Relaxed surfaces of Ni2Si3 (P63/mmc)

Miller indices refer to the conventional cell with roughly a = 3.7 Å, c = 11.0 Å. A slab's termination, or an adsorbate's site, needn't be the most stable one. Unless it was free, the lattice is the bulk crystal's, which may come from another functional.

A (10-13) slab (16 Ni and 24 Si atoms), relaxed in RPBE:
40
Lattice="3.7093 0 0 1.8546 14.8352 0 0 0 23.2816" pbc="T T F"
Si 1.855 9.41 7.094
Si 1.855 0.157 7.727
Si 1.855 11.827 7.811
Ni 3.709 10.482 7.926
Si 3.709 1.586 8.033
Si 1.855 7.375 8.245
Si 1.855 4.743 8.609
Ni 3.709 6.073 8.615
Ni 3.709 12.887 8.779
Ni 3.709 3.595 9.091
Ni 1.855 1.911 9.509
Ni 1.855 9.305 9.675
Si 3.709 7.892 10.022
Si 3.709 10.859 10.156
Si 1.855 12.932 10.285
Si 3.709 14.675 10.292
Si 3.709 5.307 10.796
Ni 1.855 3.805 11.056
Si 3.709 2.229 11.172
Ni 1.855 10.982 11.581
Ni 1.855 14.744 11.701
Si 1.855 8.661 12.109
Ni 3.709 7.085 12.226
Si 1.855 5.583 12.486
Si 3.709 11.051 12.99
Si 1.855 12.793 12.996
Si 1.855 0.031 13.126
Si 1.855 2.998 13.26
Ni 3.709 1.585 13.607
Ni 3.709 8.979 13.773
Ni 1.855 7.295 14.19
Ni 3.709 12.838 14.502
Ni 1.855 4.817 14.667
Si 3.709 6.147 14.673
Si 3.709 3.516 15.037
Si 1.855 9.304 15.248
Ni 1.855 0.408 15.356
Si 1.855 13.898 15.471
Si 3.709 10.733 15.555
Si 3.709 1.48 16.187

A (10-13) slab with H added as an adsorbate (1 H, 32 Ni and 48 Si atoms), relaxed in RPBE with the first 40 atoms held:
81
Lattice="7.4185 0 0 1.8546 14.8352 0 0 0 23.2816" pbc="T T F"
Si 1.855 9.41 5.844
Si 5.564 9.41 5.844
Si 1.855 0.157 6.477
Si 5.564 0.157 6.477
Si 1.855 11.827 6.561
Si 5.564 11.827 6.561
Ni 3.709 10.482 6.676
Ni 7.419 10.482 6.676
Si 3.709 1.586 6.783
Si 7.419 1.586 6.783
Si 1.855 7.375 6.995
Si 5.564 7.375 6.995
Si 1.855 4.743 7.359
Si 5.564 4.743 7.359
Ni 3.709 6.073 7.365
Ni 7.419 6.073 7.365
Ni 3.709 12.887 7.529
Ni 7.419 12.887 7.529
Ni 3.709 3.595 7.841
Ni 7.419 3.595 7.841
Ni 1.855 1.911 8.259
Ni 5.564 1.911 8.259
Ni 1.855 9.305 8.425
Ni 5.564 9.305 8.425
Si 3.709 7.892 8.772
Si 7.419 7.892 8.772
Si 3.709 10.859 8.906
Si 7.419 10.859 8.906
Si 1.855 12.932 9.035
Si 5.564 12.932 9.035
Si 3.709 14.675 9.042
Si 7.419 14.675 9.042
Si 3.709 5.307 9.546
Si 7.419 5.307 9.546
Ni 1.855 3.805 9.806
Ni 5.564 3.805 9.806
Si 3.709 2.229 9.922
Si 7.419 2.229 9.922
Ni 1.855 10.982 10.331
Ni 5.564 10.982 10.331
Ni 1.855 14.742 10.45
Ni 5.562 14.739 10.453
Si 1.854 8.682 10.879
Ni 3.731 7.105 10.966
Ni 7.401 7.106 10.966
Si 5.563 8.703 10.952
Si 1.857 5.58 11.212
Si 5.566 5.599 11.225
Si 3.716 11 11.748
Si 7.412 11 11.748
Si 1.855 12.783 11.738
Si 5.563 12.779 11.741
Si 1.853 0.022 11.883
Si 5.564 0.022 11.876
Si 1.855 2.995 12.008
Si 5.562 2.997 12.006
Ni 7.418 1.585 12.346
Ni 3.708 1.579 12.352
Ni 3.672 8.946 12.645
Ni 7.45 8.946 12.645
Ni 1.852 7.27 12.814
Ni 5.561 7.297 12.956
Ni 3.704 12.825 13.241
Ni 7.423 12.826 13.24
Ni 1.854 4.821 13.412
Ni 5.562 4.824 13.407
Si 3.699 6.173 13.41
Si 7.424 6.172 13.408
Si 3.707 3.519 13.77
Si 7.418 3.519 13.769
Si 5.561 9.34 13.999
Ni 1.855 0.385 14.125
Ni 5.564 0.392 14.112
Si 1.853 13.884 14.202
Si 5.565 13.891 14.198
Si 1.851 9.157 14.309
Si 3.653 10.733 14.288
Si 7.468 10.734 14.287
Si 3.711 1.478 14.92
Si 7.417 1.476 14.916
H 1.849 8.531 15.678

A (10-13) slab with H added as an adsorbate (1 H, 32 Ni and 48 Si atoms), relaxed in RPBE with the first 40 atoms held:
81
Lattice="7.4185 0 0 1.8546 14.8352 0 0 0 23.2816" pbc="T T F"
Si 1.855 9.41 5.844
Si 5.564 9.41 5.844
Si 1.855 0.157 6.477
Si 5.564 0.157 6.477
Si 1.855 11.827 6.561
Si 5.564 11.827 6.561
Ni 3.709 10.482 6.676
Ni 7.419 10.482 6.676
Si 3.709 1.586 6.783
Si 7.419 1.586 6.783
Si 1.855 7.375 6.995
Si 5.564 7.375 6.995
Si 1.855 4.743 7.359
Si 5.564 4.743 7.359
Ni 3.709 6.073 7.365
Ni 7.419 6.073 7.365
Ni 3.709 12.887 7.529
Ni 7.419 12.887 7.529
Ni 3.709 3.595 7.841
Ni 7.419 3.595 7.841
Ni 1.855 1.911 8.259
Ni 5.564 1.911 8.259
Ni 1.855 9.305 8.425
Ni 5.564 9.305 8.425
Si 3.709 7.892 8.772
Si 7.419 7.892 8.772
Si 3.709 10.859 8.906
Si 7.419 10.859 8.906
Si 1.855 12.932 9.035
Si 5.564 12.932 9.035
Si 3.709 14.675 9.042
Si 7.419 14.675 9.042
Si 3.709 5.307 9.546
Si 7.419 5.307 9.546
Ni 1.855 3.805 9.806
Ni 5.564 3.805 9.806
Si 3.709 2.229 9.922
Si 7.419 2.229 9.922
Ni 1.855 10.982 10.331
Ni 5.564 10.982 10.331
Ni 1.854 14.739 10.452
Ni 5.562 14.745 10.458
Si 1.858 8.667 10.863
Si 5.567 8.661 10.866
Ni 3.712 7.08 10.97
Ni 7.429 7.077 10.977
Si 5.569 5.587 11.228
Si 1.854 5.556 11.272
Si 3.711 11.03 11.744
Si 7.421 11.056 11.735
Si 1.863 12.791 11.746
Si 5.564 12.793 11.743
Si 1.853 0.037 11.894
Si 5.561 0.043 11.889
Si 1.858 3.002 11.988
Si 5.553 2.991 11.983
Ni 7.421 1.592 12.333
Ni 3.699 1.6 12.382
Ni 3.705 8.954 12.539
Ni 7.422 8.989 12.516
Ni 1.825 7.29 12.921
Ni 5.592 7.303 12.931
Ni 7.427 12.833 13.247
Si 3.709 6.184 13.332
Ni 3.714 12.831 13.252
Ni 5.526 4.814 13.409
Si 7.41 6.118 13.444
Ni 1.859 4.775 13.49
Si 7.367 3.512 13.76
Si 3.723 3.514 13.868
Si 1.85 9.288 14.006
Si 5.567 9.312 13.979
Ni 1.865 0.394 14.14
Ni 5.583 0.368 14.135
Si 1.871 13.879 14.23
Si 5.572 13.883 14.212
Si 3.701 10.729 14.31
Si 7.426 10.737 14.306
Si 7.419 1.482 14.906
H 2.373 4.193 14.86
Si 3.75 1.441 14.95

A (10-13) slab with CO added as an adsorbate (1 C, 32 Ni, 1 O and 48 Si atoms), relaxed in RPBE with the first 40 atoms held:
82
Lattice="7.4185 0 0 1.8546 14.8352 0 0 0 23.2816" pbc="T T F"
Si 1.855 9.41 5.844
Si 5.564 9.41 5.844
Si 1.855 0.157 6.477
Si 5.564 0.157 6.477
Si 1.855 11.827 6.561
Si 5.564 11.827 6.561
Ni 3.709 10.482 6.676
Ni 7.419 10.482 6.676
Si 3.709 1.586 6.783
Si 7.419 1.586 6.783
Si 1.855 7.375 6.995
Si 5.564 7.375 6.995
Si 1.855 4.743 7.359
Si 5.564 4.743 7.359
Ni 3.709 6.073 7.365
Ni 7.419 6.073 7.365
Ni 3.709 12.887 7.529
Ni 7.419 12.887 7.529
Ni 3.709 3.595 7.841
Ni 7.419 3.595 7.841
Ni 1.855 1.911 8.259
Ni 5.564 1.911 8.259
Ni 1.855 9.305 8.425
Ni 5.564 9.305 8.425
Si 3.709 7.892 8.772
Si 7.419 7.892 8.772
Si 3.709 10.859 8.906
Si 7.419 10.859 8.906
Si 1.855 12.932 9.035
Si 5.564 12.932 9.035
Si 3.709 14.675 9.042
Si 7.419 14.675 9.042
Si 3.709 5.307 9.546
Si 7.419 5.307 9.546
Ni 1.855 3.805 9.806
Ni 5.564 3.805 9.806
Si 3.709 2.229 9.922
Si 7.419 2.229 9.922
Ni 1.855 10.982 10.331
Ni 5.564 10.982 10.331
Ni 1.874 14.733 10.44
Ni 5.543 14.733 10.441
Si 1.854 8.655 10.87
Si 5.567 8.661 10.87
Ni 3.718 7.08 10.978
Ni 7.416 7.079 10.98
Si 1.857 5.587 11.231
Si 5.566 5.559 11.26
Si 7.419 11.04 11.74
Si 3.709 11.071 11.75
Si 1.857 12.811 11.765
Si 5.563 12.811 11.765
Si 7.418 14.828 11.81
Si 1.854 0.122 12.045
Si 1.857 2.972 11.998
Si 5.564 3.006 12.003
Ni 3.734 1.592 12.275
Ni 7.395 1.594 12.274
Ni 3.71 8.978 12.514
Ni 7.414 8.968 12.53
Ni 1.853 7.282 12.949
Ni 5.562 7.274 12.952
Ni 7.419 12.802 13.273
Ni 3.71 12.916 13.258
Ni 1.855 4.791 13.411
Si 3.708 6.126 13.417
Si 7.418 6.122 13.414
Ni 5.564 4.771 13.468
Si 3.696 3.449 13.783
Si 7.432 3.448 13.786
Ni 5.568 0.434 14.004
Si 1.859 9.298 13.99
Si 5.555 9.298 13.989
Si 3.708 10.747 14.287
Si 7.416 10.716 14.326
Si 1.813 13.793 14.294
Si 5.61 13.792 14.298
Si 0.19 1.325 14.743
Si 3.528 1.327 14.743
Ni 3.712 14.617 15.378
C 3.686 14.105 17.116
O 3.658 13.822 18.236

A (10-13) slab with CO added as an adsorbate (1 C, 32 Ni, 1 O and 48 Si atoms), relaxed in RPBE with the first 40 atoms held:
82
Lattice="7.4185 0 0 1.8546 14.8352 0 0 0 23.2816" pbc="T T F"
Si 1.855 9.41 5.844
Si 5.564 9.41 5.844
Si 1.855 0.157 6.477
Si 5.564 0.157 6.477
Si 1.855 11.827 6.561
Si 5.564 11.827 6.561
Ni 3.709 10.482 6.676
Ni 7.419 10.482 6.676
Si 3.709 1.586 6.783
Si 7.419 1.586 6.783
Si 1.855 7.375 6.995
Si 5.564 7.375 6.995
Si 1.855 4.743 7.359
Si 5.564 4.743 7.359
Ni 3.709 6.073 7.365
Ni 7.419 6.073 7.365
Ni 3.709 12.887 7.529
Ni 7.419 12.887 7.529
Ni 3.709 3.595 7.841
Ni 7.419 3.595 7.841
Ni 1.855 1.911 8.259
Ni 5.564 1.911 8.259
Ni 1.855 9.305 8.425
Ni 5.564 9.305 8.425
Si 3.709 7.892 8.772
Si 7.419 7.892 8.772
Si 3.709 10.859 8.906
Si 7.419 10.859 8.906
Si 1.855 12.932 9.035
Si 5.564 12.932 9.035
Si 3.709 14.675 9.042
Si 7.419 14.675 9.042
Si 3.709 5.307 9.546
Si 7.419 5.307 9.546
Ni 1.855 3.805 9.806
Ni 5.564 3.805 9.806
Si 3.709 2.229 9.922
Si 7.419 2.229 9.922
Ni 1.855 10.982 10.331
Ni 5.564 10.982 10.331
Ni 1.855 14.742 10.449
Ni 5.563 14.743 10.45
Si 1.855 8.663 10.846
Si 5.564 8.677 10.899
Ni 3.724 7.101 10.972
Ni 7.411 7.102 10.972
Si 1.857 5.582 11.218
Si 5.567 5.594 11.226
Si 3.719 11.033 11.739
Si 7.409 11.031 11.74
Si 1.855 12.788 11.74
Si 5.564 12.79 11.741
Si 1.854 0.034 11.879
Si 5.563 0.034 11.873
Si 1.855 2.997 12.006
Si 5.563 2.993 12.006
Ni 7.42 1.584 12.35
Ni 3.707 1.58 12.356
Ni 3.697 8.977 12.602
Ni 7.424 8.973 12.604
Ni 1.854 7.282 12.849
Ni 5.559 7.293 12.948
Ni 3.706 12.844 13.242
Ni 7.422 12.844 13.243
Ni 1.852 4.82 13.409
Ni 5.564 4.816 13.402
Si 3.704 6.148 13.404
Si 7.42 6.151 13.399
Si 3.707 3.524 13.774
Si 7.419 3.52 13.772
Si 5.561 9.307 14.021
Ni 1.857 0.406 14.119
Ni 5.563 0.414 14.106
Si 1.853 9.259 14.08
Si 1.854 13.914 14.196
Si 5.566 13.908 14.208
Si 3.714 10.761 14.297
Si 7.41 10.761 14.295
Si 3.711 1.49 14.934
Si 7.419 1.486 14.933
C 1.852 8.897 15.905
O 1.85 8.693 17.047

A (10-13) slab (32 Ni and 48 Si atoms), relaxed in RPBE with the first 40 atoms held:
80
Lattice="7.4185 0 0 1.8546 14.8352 0 0 0 23.2816" pbc="T T F"
Si 1.855 9.41 5.844
Si 5.564 9.41 5.844
Si 1.855 0.157 6.477
Si 5.564 0.157 6.477
Si 1.855 11.827 6.561
Si 5.564 11.827 6.561
Ni 3.709 10.482 6.676
Ni 7.419 10.482 6.676
Si 3.709 1.586 6.783
Si 7.419 1.586 6.783
Si 1.855 7.375 6.995
Si 5.564 7.375 6.995
Si 1.855 4.743 7.359
Si 5.564 4.743 7.359
Ni 3.709 6.073 7.365
Ni 7.419 6.073 7.365
Ni 3.709 12.887 7.529
Ni 7.419 12.887 7.529
Ni 3.709 3.595 7.841
Ni 7.419 3.595 7.841
Ni 1.855 1.911 8.259
Ni 5.564 1.911 8.259
Ni 1.855 9.305 8.425
Ni 5.564 9.305 8.425
Si 3.709 7.892 8.772
Si 7.419 7.892 8.772
Si 3.709 10.859 8.906
Si 7.419 10.859 8.906
Si 1.855 12.932 9.035
Si 5.564 12.932 9.035
Si 3.709 14.675 9.042
Si 7.419 14.675 9.042
Si 3.709 5.307 9.546
Si 7.419 5.307 9.546
Ni 1.855 3.805 9.806
Ni 5.564 3.805 9.806
Si 3.709 2.229 9.922
Si 7.419 2.229 9.922
Ni 1.855 10.982 10.331
Ni 5.564 10.982 10.331
Ni 1.89 14.73 10.463
Ni 5.527 14.731 10.463
Si 1.853 8.658 10.868
Si 5.566 8.665 10.873
Ni 3.714 7.08 10.977
Ni 7.42 7.08 10.977
Si 1.857 5.584 11.231
Si 5.567 5.575 11.244
Si 3.71 11.045 11.749
Si 7.419 11.04 11.729
Si 1.87 12.799 11.76
Si 5.55 12.8 11.76
Si 7.418 14.832 11.801
Si 1.856 2.97 11.999
Si 5.564 3.04 12
Si 1.853 0.169 12.211
Ni 3.758 1.606 12.28
Ni 7.37 1.609 12.277
Ni 3.707 8.963 12.523
Ni 7.415 8.971 12.527
Ni 1.848 7.281 12.945
Ni 5.565 7.28 12.944
Ni 7.42 12.802 13.248
Ni 3.71 12.844 13.27
Ni 1.856 4.794 13.413
Si 3.705 6.138 13.421
Si 7.419 6.128 13.423
Ni 5.562 4.805 13.455
Si 3.709 3.48 13.776
Si 7.418 3.481 13.776
Ni 5.566 0.427 13.99
Si 1.852 9.288 13.996
Si 5.561 9.289 13.997
Si 3.707 10.714 14.303
Si 7.416 10.719 14.312
Si 1.782 13.79 14.283
Si 5.64 13.788 14.286
Ni 1.857 0.003 14.801
Si 3.656 1.391 14.804
Si 7.479 1.392 14.8

A (10-13) slab with H added as an adsorbate (1 H, 32 Ni and 48 Si atoms), relaxed in RPBE with the first 40 atoms held:
81
Lattice="7.4185 0 0 1.8546 14.8352 0 0 0 23.2816" pbc="T T F"
Si 1.855 9.41 5.844
Si 5.564 9.41 5.844
Si 1.855 0.157 6.477
Si 5.564 0.157 6.477
Si 1.855 11.827 6.561
Si 5.564 11.827 6.561
Ni 3.709 10.482 6.676
Ni 7.419 10.482 6.676
Si 3.709 1.586 6.783
Si 7.419 1.586 6.783
Si 1.855 7.375 6.995
Si 5.564 7.375 6.995
Si 1.855 4.743 7.359
Si 5.564 4.743 7.359
Ni 3.709 6.073 7.365
Ni 7.419 6.073 7.365
Ni 3.709 12.887 7.529
Ni 7.419 12.887 7.529
Ni 3.709 3.595 7.841
Ni 7.419 3.595 7.841
Ni 1.855 1.911 8.259
Ni 5.564 1.911 8.259
Ni 1.855 9.305 8.425
Ni 5.564 9.305 8.425
Si 3.709 7.892 8.772
Si 7.419 7.892 8.772
Si 3.709 10.859 8.906
Si 7.419 10.859 8.906
Si 1.855 12.932 9.035
Si 5.564 12.932 9.035
Si 3.709 14.675 9.042
Si 7.419 14.675 9.042
Si 3.709 5.307 9.546
Si 7.419 5.307 9.546
Ni 1.855 3.805 9.806
Ni 5.564 3.805 9.806
Si 3.709 2.229 9.922
Si 7.419 2.229 9.922
Ni 1.855 10.982 10.331
Ni 5.564 10.982 10.331
Ni 1.854 14.73 10.461
Ni 5.563 14.74 10.453
Si 1.855 8.673 10.875
Si 5.564 8.668 10.872
Ni 3.713 7.091 10.974
Ni 7.421 7.089 10.977
Si 1.858 5.587 11.232
Si 5.566 5.588 11.232
Si 3.709 11.04 11.729
Si 7.419 11.043 11.729
Si 1.855 12.797 11.784
Si 5.564 12.788 11.753
Si 1.846 0.015 11.886
Si 5.57 0.015 11.886
Si 1.867 2.997 12.003
Si 5.551 2.997 12.003
Ni 7.418 1.617 12.292
Ni 3.708 1.563 12.364
Ni 3.707 8.973 12.54
Ni 7.414 8.977 12.536
Ni 1.847 7.29 12.942
Ni 5.565 7.294 12.946
Ni 3.695 12.826 13.232
Ni 7.434 12.827 13.233
Ni 1.857 4.809 13.418
Ni 5.559 4.809 13.419
Si 3.707 6.147 13.403
Si 7.416 6.136 13.419
Si 3.708 3.505 13.789
Si 7.417 3.502 13.764
Si 1.85 9.308 13.984
Si 5.561 9.31 13.996
Ni 1.842 0.328 14.136
Ni 5.58 0.329 14.135
Si 5.565 13.819 14.238
Si 3.704 10.745 14.307
Si 7.417 10.746 14.308
Si 1.855 13.694 14.549
Si 7.42 1.43 14.83
Si 3.711 1.432 14.878
H 1.851 13.118 15.941

A (10-13) slab with H added as an adsorbate (1 H, 32 Ni and 48 Si atoms), relaxed in RPBE with the first 40 atoms held:
81
Lattice="7.4185 0 0 1.8546 14.8352 0 0 0 23.2816" pbc="T T F"
Si 1.855 9.41 5.844
Si 5.564 9.41 5.844
Si 1.855 0.157 6.477
Si 5.564 0.157 6.477
Si 1.855 11.827 6.561
Si 5.564 11.827 6.561
Ni 3.709 10.482 6.676
Ni 7.419 10.482 6.676
Si 3.709 1.586 6.783
Si 7.419 1.586 6.783
Si 1.855 7.375 6.995
Si 5.564 7.375 6.995
Si 1.855 4.743 7.359
Si 5.564 4.743 7.359
Ni 3.709 6.073 7.365
Ni 7.419 6.073 7.365
Ni 3.709 12.887 7.529
Ni 7.419 12.887 7.529
Ni 3.709 3.595 7.841
Ni 7.419 3.595 7.841
Ni 1.855 1.911 8.259
Ni 5.564 1.911 8.259
Ni 1.855 9.305 8.425
Ni 5.564 9.305 8.425
Si 3.709 7.892 8.772
Si 7.419 7.892 8.772
Si 3.709 10.859 8.906
Si 7.419 10.859 8.906
Si 1.855 12.932 9.035
Si 5.564 12.932 9.035
Si 3.709 14.675 9.042
Si 7.419 14.675 9.042
Si 3.709 5.307 9.546
Si 7.419 5.307 9.546
Ni 1.855 3.805 9.806
Ni 5.564 3.805 9.806
Si 3.709 2.229 9.922
Si 7.419 2.229 9.922
Ni 1.855 10.982 10.331
Ni 5.564 10.982 10.331
Ni 1.889 14.726 10.464
Ni 5.529 14.728 10.466
Si 1.851 8.655 10.869
Si 5.563 8.66 10.869
Ni 3.714 7.076 10.977
Ni 7.414 7.08 10.976
Si 1.853 5.585 11.226
Si 5.565 5.565 11.257
Si 3.708 11.036 11.745
Si 7.422 11.033 11.731
Si 1.867 12.801 11.761
Si 5.554 12.802 11.769
Si 7.42 14.817 11.807
Si 1.859 2.972 11.991
Si 5.56 3.047 11.998
Si 1.849 0.165 12.202
Ni 3.769 1.6 12.288
Ni 7.366 1.615 12.269
Ni 3.704 8.956 12.518
Ni 7.411 8.964 12.527
Ni 1.845 7.276 12.945
Ni 5.56 7.273 12.952
Ni 3.699 12.837 13.254
Ni 7.433 12.793 13.266
Ni 1.848 4.791 13.403
Si 3.7 6.131 13.426
Si 7.414 6.125 13.43
Ni 5.555 4.791 13.482
Si 3.691 3.482 13.778
Si 7.417 3.487 13.791
Ni 5.595 0.4 14.03
Si 1.852 9.277 14
Si 5.555 9.283 13.998
Si 3.702 10.705 14.302
Si 7.415 10.701 14.318
Si 1.8 13.714 14.329
Si 5.634 13.662 14.309
Si 0.22 1.337 14.654
Si 3.569 1.359 14.734
Ni 3.751 14.713 14.913
H 5.178 1.268 15.321

A (10-13) slab (32 Ni and 48 Si atoms), relaxed in RPBE with the first 40 atoms held:
80
Lattice="7.4185 0 0 1.8546 14.8352 0 0 0 23.2816" pbc="T T F"
Si 1.855 9.41 5.844
Si 5.564 9.41 5.844
Si 1.855 0.157 6.477
Si 5.564 0.157 6.477
Si 1.855 11.827 6.561
Si 5.564 11.827 6.561
Ni 3.709 10.482 6.676
Ni 7.419 10.482 6.676
Si 3.709 1.586 6.783
Si 7.419 1.586 6.783
Si 1.855 7.375 6.995
Si 5.564 7.375 6.995
Si 1.855 4.743 7.359
Si 5.564 4.743 7.359
Ni 3.709 6.073 7.365
Ni 7.419 6.073 7.365
Ni 3.709 12.887 7.529
Ni 7.419 12.887 7.529
Ni 3.709 3.595 7.841
Ni 7.419 3.595 7.841
Ni 1.855 1.911 8.259
Ni 5.564 1.911 8.259
Ni 1.855 9.305 8.425
Ni 5.564 9.305 8.425
Si 3.709 7.892 8.772
Si 7.419 7.892 8.772
Si 3.709 10.859 8.906
Si 7.419 10.859 8.906
Si 1.855 12.932 9.035
Si 5.564 12.932 9.035
Si 3.709 14.675 9.042
Si 7.419 14.675 9.042
Si 3.709 5.307 9.546
Si 7.419 5.307 9.546
Ni 1.855 3.805 9.806
Ni 5.564 3.805 9.806
Si 3.709 2.229 9.922
Si 7.419 2.229 9.922
Ni 1.855 10.982 10.331
Ni 5.564 10.982 10.331
Ni 1.854 14.74 10.452
Ni 5.563 14.74 10.453
Si 1.855 8.665 10.87
Si 5.564 8.665 10.87
Ni 3.713 7.089 10.973
Ni 7.422 7.089 10.974
Si 1.858 5.589 11.228
Si 5.567 5.589 11.228
Si 3.71 11.044 11.742
Si 7.418 11.046 11.741
Si 1.855 12.79 11.748
Si 5.564 12.791 11.748
Si 1.854 0.031 11.883
Si 5.563 0.031 11.883
Si 1.855 2.995 12.007
Si 5.564 2.994 12.007
Ni 3.709 1.582 12.352
Ni 7.418 1.582 12.352
Ni 3.706 8.974 12.534
Ni 7.415 8.976 12.531
Ni 1.85 7.294 12.938
Ni 5.563 7.294 12.939
Ni 3.71 12.835 13.251
Ni 7.419 12.836 13.251
Ni 1.854 4.816 13.41
Ni 5.562 4.816 13.41
Si 3.707 6.146 13.407
Si 7.416 6.145 13.418
Si 3.708 3.515 13.775
Si 7.417 3.516 13.775
Si 1.851 9.304 13.992
Si 5.561 9.305 13.991
Ni 1.856 0.395 14.121
Ni 5.566 0.396 14.119
Si 1.856 13.892 14.227
Si 5.565 13.893 14.225
Si 3.706 10.736 14.313
Si 7.416 10.737 14.312
Si 3.711 1.478 14.928
Si 7.42 1.479 14.927
